Relaxed structures from a DFT study of SiFI adsorbed on Si-terminated MnP-type RhSi(011) (axes b < a < c)

They can include metastable forms and reference structures, such as a clean host or a free molecule. Learned potentials proposed many of the starting structures, and made any amorphous part.

A slab (FIRh48Si49), relaxed in rev-vdW-DF2 with the first 48 atoms held:
99
Lattice="13.2151 0 0 -5.5688 11.9845 0 0 0 22.5" pbc="T T F"
Si 12.645 1.027 6
Si 5.431 1.414 6
Si 7.949 4.023 6
Si 0.735 4.41 6
Si 3.253 7.019 6
Si 9.255 7.406 6
Si -1.443 10.016 6
Si 4.559 10.403 6
Rh 10.353 0.718 6.726
Rh 1.421 2.201 6.726
Rh 5.657 3.714 6.726
Rh 9.94 5.197 6.726
Rh 0.961 6.71 6.726
Rh 5.244 8.194 6.726
Rh -3.735 9.707 6.726
Rh 0.548 11.19 6.726
Rh 3.475 0.243 6.992
Rh 7.711 1.756 6.992
Rh -1.221 3.239 6.992
Rh 3.015 4.752 6.992
Rh 7.298 6.235 6.992
Rh -1.681 7.748 6.992
Rh 2.602 9.231 6.992
Rh 6.838 10.744 6.992
Si 3.701 2.543 7.718
Si 9.702 2.93 7.718
Si -0.995 5.539 7.718
Si 5.006 5.926 7.718
Si 7.524 8.535 7.718
Si 0.31 8.922 7.718
Si 2.828 11.531 7.718
Si -4.386 11.918 7.718
Si 0.161 2.173 8.795
Si 6.162 2.559 8.795
Si 8.68 5.169 8.795
Si 1.466 5.556 8.795
Si 3.984 8.165 8.795
Si -3.23 8.552 8.795
Si -0.712 11.161 8.795
Si 5.289 11.548 8.795
Rh 6.848 0.35 9.521
Rh 11.084 1.863 9.521
Rh 2.152 3.346 9.521
Rh 6.388 4.859 9.521
Rh -2.544 6.343 9.521
Rh 1.692 7.856 9.521
Rh 5.975 9.339 9.521
Rh -3.004 10.852 9.521
Rh 4.224 1.4 9.738
Rh 8.437 2.918 9.734
Rh -0.471 4.392 9.733
Rh 8.048 7.391 9.729
Rh -0.953 8.907 9.725
Rh 7.57 11.905 9.739
Rh 3.764 5.936 9.774
Rh 3.336 10.379 9.761
Si 9.12 0.717 10.479
Si 1.934 1.081 10.483
Si 4.42 3.703 10.506
Si 10.447 4.08 10.481
Si -0.28 6.704 10.474
Si 5.767 7.088 10.465
Si 8.256 9.699 10.489
Si 1.031 10.081 10.469
Si 2.274 6.758 11.624
Si 4.768 9.463 11.618
Si 5.625 0.459 11.665
Si 11.711 0.796 11.666
Si 0.931 3.445 11.661
Si 6.994 3.79 11.666
Si 9.422 6.453 11.662
Si -2.366 9.779 11.665
Rh 7.102 6.17 12.247
Rh 3.333 0.161 12.268
Rh 7.709 1.583 12.281
Rh -1.382 3.167 12.267
Rh 3.008 4.566 12.309
Rh -1.694 7.56 12.259
Rh 6.835 10.563 12.286
Rh 2.494 9.104 12.362
Rh 0.724 1.156 12.502
Rh 5.016 2.636 12.524
Rh 9.221 4.164 12.494
Rh 0.308 5.619 12.468
Rh 8.837 8.631 12.507
Rh -0.122 10.124 12.515
Rh 4.137 11.622 12.483
Rh 4.491 7.139 12.647
Si 9.941 1.95 13.034
Si -2.001 5.342 13.049
Si 6.546 8.334 13.048
Si -4.14 10.934 13.044
Si 2.71 2.334 13.066
Si 5.235 4.928 13.1
Si 1.833 11.347 13.058
Si 0.495 7.907 13.152
Si 3.355 8.243 14.332
F 4.031 9.139 15.492
I 1.35 7.273 15.767

A slab (FIRh48Si49), relaxed in rev-vdW-DF2 with the first 48 atoms held:
99
Lattice="13.2151 0 0 -5.5688 11.9845 0 0 0 22.5" pbc="T T F"
Si 12.645 1.027 6
Si 5.431 1.414 6
Si 7.949 4.023 6
Si 0.735 4.41 6
Si 3.253 7.019 6
Si 9.255 7.406 6
Si -1.443 10.016 6
Si 4.559 10.403 6
Rh 10.353 0.718 6.726
Rh 1.421 2.201 6.726
Rh 5.657 3.714 6.726
Rh 9.94 5.197 6.726
Rh 0.961 6.71 6.726
Rh 5.244 8.194 6.726
Rh -3.735 9.707 6.726
Rh 0.548 11.19 6.726
Rh 3.475 0.243 6.992
Rh 7.711 1.756 6.992
Rh -1.221 3.239 6.992
Rh 3.015 4.752 6.992
Rh 7.298 6.235 6.992
Rh -1.681 7.748 6.992
Rh 2.602 9.231 6.992
Rh 6.838 10.744 6.992
Si 3.701 2.543 7.718
Si 9.702 2.93 7.718
Si -0.995 5.539 7.718
Si 5.006 5.926 7.718
Si 7.524 8.535 7.718
Si 0.31 8.922 7.718
Si 2.828 11.531 7.718
Si -4.386 11.918 7.718
Si 0.161 2.173 8.795
Si 6.162 2.559 8.795
Si 8.68 5.169 8.795
Si 1.466 5.556 8.795
Si 3.984 8.165 8.795
Si -3.23 8.552 8.795
Si -0.712 11.161 8.795
Si 5.289 11.548 8.795
Rh 6.848 0.35 9.521
Rh 11.084 1.863 9.521
Rh 2.152 3.346 9.521
Rh 6.388 4.859 9.521
Rh -2.544 6.343 9.521
Rh 1.692 7.856 9.521
Rh 5.975 9.339 9.521
Rh -3.004 10.852 9.521
Rh 4.222 1.396 9.737
Rh 8.445 2.924 9.744
Rh -0.477 4.386 9.727
Rh 3.751 5.913 9.735
Rh 3.345 10.378 9.739
Rh 7.573 11.917 9.728
Rh 8.059 7.423 9.793
Rh -0.946 8.895 9.769
Si 8.246 9.728 10.445
Si 9.125 0.704 10.479
Si 1.931 1.094 10.492
Si 4.428 3.707 10.488
Si 10.456 4.065 10.474
Si -0.234 6.677 10.459
Si 5.753 7.066 10.511
Si 1.047 10.074 10.526
Si 9.411 6.407 11.625
Si 2.33 6.794 11.649
Si -2.362 9.821 11.589
Si 5.622 0.465 11.662
Si 11.715 0.775 11.661
Si 0.929 3.473 11.659
Si 7.002 3.798 11.669
Si 4.749 9.433 11.663
Rh 6.864 10.537 12.247
Rh 3.317 0.178 12.286
Rh 7.716 1.575 12.275
Rh -1.367 3.144 12.258
Rh 3.013 4.593 12.277
Rh 7.141 6.155 12.329
Rh 2.447 9.164 12.294
Rh -1.753 7.562 12.358
Rh 0.723 1.175 12.514
Rh 5.009 2.638 12.502
Rh 9.241 4.146 12.498
Rh 0.3 5.655 12.51
Rh 4.544 7.159 12.535
Rh 4.157 11.612 12.494
Rh 8.869 8.596 12.603
Rh -0.181 10.146 12.605
Si 9.951 1.928 13.04
Si -1.97 5.273 13.049
Si 0.6 7.925 13.049
Si -4.165 10.96 13.01
Si 1.859 11.337 13.049
Si 2.71 2.363 13.06
Si 5.242 4.936 13.071
Si 6.534 8.328 13.1
Si -2.795 8.243 14.309
I -1.412 10.133 15.378
F -3.112 7.336 15.605

A slab (FIRh48Si49), relaxed in rev-vdW-DF2 with the first 48 atoms held:
99
Lattice="13.2151 0 0 -5.5688 11.9845 0 0 0 22.5" pbc="T T F"
Si 12.645 1.027 6
Si 5.431 1.414 6
Si 7.949 4.023 6
Si 0.735 4.41 6
Si 3.253 7.019 6
Si 9.255 7.406 6
Si -1.443 10.016 6
Si 4.559 10.403 6
Rh 10.353 0.718 6.726
Rh 1.421 2.201 6.726
Rh 5.657 3.714 6.726
Rh 9.94 5.197 6.726
Rh 0.961 6.71 6.726
Rh 5.244 8.194 6.726
Rh -3.735 9.707 6.726
Rh 0.548 11.19 6.726
Rh 3.475 0.243 6.992
Rh 7.711 1.756 6.992
Rh -1.221 3.239 6.992
Rh 3.015 4.752 6.992
Rh 7.298 6.235 6.992
Rh -1.681 7.748 6.992
Rh 2.602 9.231 6.992
Rh 6.838 10.744 6.992
Si 3.701 2.543 7.718
Si 9.702 2.93 7.718
Si -0.995 5.539 7.718
Si 5.006 5.926 7.718
Si 7.524 8.535 7.718
Si 0.31 8.922 7.718
Si 2.828 11.531 7.718
Si -4.386 11.918 7.718
Si 0.161 2.173 8.795
Si 6.162 2.559 8.795
Si 8.68 5.169 8.795
Si 1.466 5.556 8.795
Si 3.984 8.165 8.795
Si -3.23 8.552 8.795
Si -0.712 11.161 8.795
Si 5.289 11.548 8.795
Rh 6.848 0.35 9.521
Rh 11.084 1.863 9.521
Rh 2.152 3.346 9.521
Rh 6.388 4.859 9.521
Rh -2.544 6.343 9.521
Rh 1.692 7.856 9.521
Rh 5.975 9.339 9.521
Rh -3.004 10.852 9.521
Rh 4.218 1.399 9.735
Rh 8.439 2.913 9.739
Rh -0.47 4.397 9.744
Rh 8.053 7.395 9.728
Rh -0.953 8.906 9.727
Rh 7.57 11.907 9.737
Rh 3.772 5.942 9.793
Rh 3.333 10.381 9.769
Si 5.784 7.083 10.444
Si 9.13 0.701 10.525
Si 1.932 1.083 10.487
Si 4.42 3.7 10.511
Si 10.445 4.078 10.479
Si -0.283 6.701 10.473
Si 8.261 9.703 10.492
Si 1.022 10.091 10.459
Si 5.617 0.482 11.649
Si 2.281 6.74 11.625
Si 4.77 9.486 11.589
Si 11.705 0.8 11.662
Si 0.93 3.456 11.669
Si 6.989 3.788 11.663
Si 9.418 6.456 11.661
Si -2.375 9.796 11.659
Rh 7.099 6.171 12.247
Rh 3.331 0.173 12.277
Rh 7.716 1.587 12.295
Rh -1.386 3.168 12.274
Rh 3.009 4.575 12.328
Rh -1.704 7.575 12.258
Rh 6.847 10.573 12.286
Rh 2.465 9.088 12.359
Rh 0.718 1.16 12.502
Rh 5.013 2.644 12.534
Rh 9.216 4.169 12.494
Rh 0.303 5.634 12.498
Rh 8.844 8.641 12.514
Rh -0.13 10.145 12.509
Rh 4.495 7.171 12.602
Rh 4.146 11.603 12.599
Si 9.934 1.97 13.049
Si -2.008 5.342 13.039
Si 0.48 7.926 13.048
Si 6.562 8.332 13.011
Si 1.803 11.373 13.048
Si 2.704 2.339 13.07
Si 5.235 4.941 13.099
Si -4.132 10.943 13.06
Si 3.524 8.431 14.309
I 4.654 10.478 15.389
F 2.838 7.752 15.601

A slab (FIRh48Si49), relaxed in rev-vdW-DF2 with the first 48 atoms held:
99
Lattice="13.2151 0 0 -5.5688 11.9845 0 0 0 22.5" pbc="T T F"
Si 12.645 1.027 6
Si 5.431 1.414 6
Si 7.949 4.023 6
Si 0.735 4.41 6
Si 3.253 7.019 6
Si 9.255 7.406 6
Si -1.443 10.016 6
Si 4.559 10.403 6
Rh 10.353 0.718 6.726
Rh 1.421 2.201 6.726
Rh 5.657 3.714 6.726
Rh 9.94 5.197 6.726
Rh 0.961 6.71 6.726
Rh 5.244 8.194 6.726
Rh -3.735 9.707 6.726
Rh 0.548 11.19 6.726
Rh 3.475 0.243 6.992
Rh 7.711 1.756 6.992
Rh -1.221 3.239 6.992
Rh 3.015 4.752 6.992
Rh 7.298 6.235 6.992
Rh -1.681 7.748 6.992
Rh 2.602 9.231 6.992
Rh 6.838 10.744 6.992
Si 3.701 2.543 7.718
Si 9.702 2.93 7.718
Si -0.995 5.539 7.718
Si 5.006 5.926 7.718
Si 7.524 8.535 7.718
Si 0.31 8.922 7.718
Si 2.828 11.531 7.718
Si -4.386 11.918 7.718
Si 0.161 2.173 8.795
Si 6.162 2.559 8.795
Si 8.68 5.169 8.795
Si 1.466 5.556 8.795
Si 3.984 8.165 8.795
Si -3.23 8.552 8.795
Si -0.712 11.161 8.795
Si 5.289 11.548 8.795
Rh 6.848 0.35 9.521
Rh 11.084 1.863 9.521
Rh 2.152 3.346 9.521
Rh 6.388 4.859 9.521
Rh -2.544 6.343 9.521
Rh 1.692 7.856 9.521
Rh 5.975 9.339 9.521
Rh -3.004 10.852 9.521
Rh 4.219 1.39 9.727
Rh 8.447 2.917 9.735
Rh 8.04 7.382 9.739
Rh -0.947 8.921 9.728
Rh 3.349 10.385 9.737
Rh 7.572 11.913 9.744
Rh -0.461 4.427 9.793
Rh 3.75 5.899 9.768
Si -0.273 6.732 10.444
Si 9.124 0.711 10.487
Si 1.937 1.069 10.473
Si 4.462 3.681 10.458
Si 10.449 4.069 10.511
Si 5.743 7.077 10.526
Si 8.253 9.692 10.479
Si 1.059 10.083 10.491
Si 0.891 3.411 11.625
Si 7.026 3.798 11.648
Si 2.335 6.825 11.588
Si 5.625 0.476 11.659
Si 11.697 0.802 11.669
Si 9.445 6.436 11.663
Si 4.749 9.453 11.661
Si -2.373 9.763 11.661
Rh -1.654 7.54 12.246
Rh 3.329 0.148 12.257
Rh 7.709 1.596 12.277
Rh -1.379 3.158 12.328
Rh 7.143 6.168 12.294
Rh 2.445 9.166 12.285
Rh 6.844 10.564 12.274
Rh 2.944 4.566 12.357
Rh 0.722 1.15 12.498
Rh 4.996 2.659 12.509
Rh 9.24 4.162 12.534
Rh 8.853 8.616 12.494
Rh -0.15 10.163 12.514
Rh 4.136 11.627 12.502
Rh 0.35 5.601 12.603
Rh 4.516 7.15 12.604
Si 2.726 2.277 13.047
Si 5.295 4.928 13.048
Si 0.532 7.963 13.009
Si 6.555 8.34 13.049
Si -4.137 10.916 13.039
Si 9.938 1.939 13.07
Si -1.984 5.331 13.099
Si 1.837 11.35 13.06
Si 1.902 5.25 14.309
I 3.287 7.135 15.385
F 1.577 4.34 15.6
